Relaxed structures from a DFT study of the gas-phase oxidative addition Ir(Me-amd)(CO)2 + SiH4 → IrH(Me-amd)(SiH3)(CO)2; Me-amd: N,N'-dimethylacetamidinate

They can include metastable forms and fragments. Learned potentials proposed many of the starting structures.

A free molecule (6 C, 13 H, 1 Ir, 2 N, 2 O and 1 Si atoms, singlet), relaxed in ωB97X-D3(BJ):
25
pbc="F F F"
Ir -0.767 0.07 -1.039
C 2.019 1.182 0.27
H 2.813 0.816 0.941
H 1.682 2.17 0.637
H 2.465 1.337 -0.723
N 0.934 0.241 0.173
C 0.477 -0.518 1.165
C 1.156 -0.654 2.499
H 1.11 0.305 3.04
H 0.677 -1.423 3.116
H 2.217 -0.914 2.368
N -0.654 -1.087 0.804
C -1.501 -1.898 1.643
H -0.926 -2.633 2.233
H -2.105 -1.29 2.341
H -2.199 -2.464 1.009
C 0.173 -1.227 -2.189
O 0.751 -1.909 -2.891
C -2.451 -0.066 -1.844
O -3.492 -0.116 -2.313
H -1.394 1.264 -0.142
Si -0.339 1.869 -2.515
H 0.341 1.467 -3.785
H 0.568 2.855 -1.861
H -1.556 2.622 -2.936
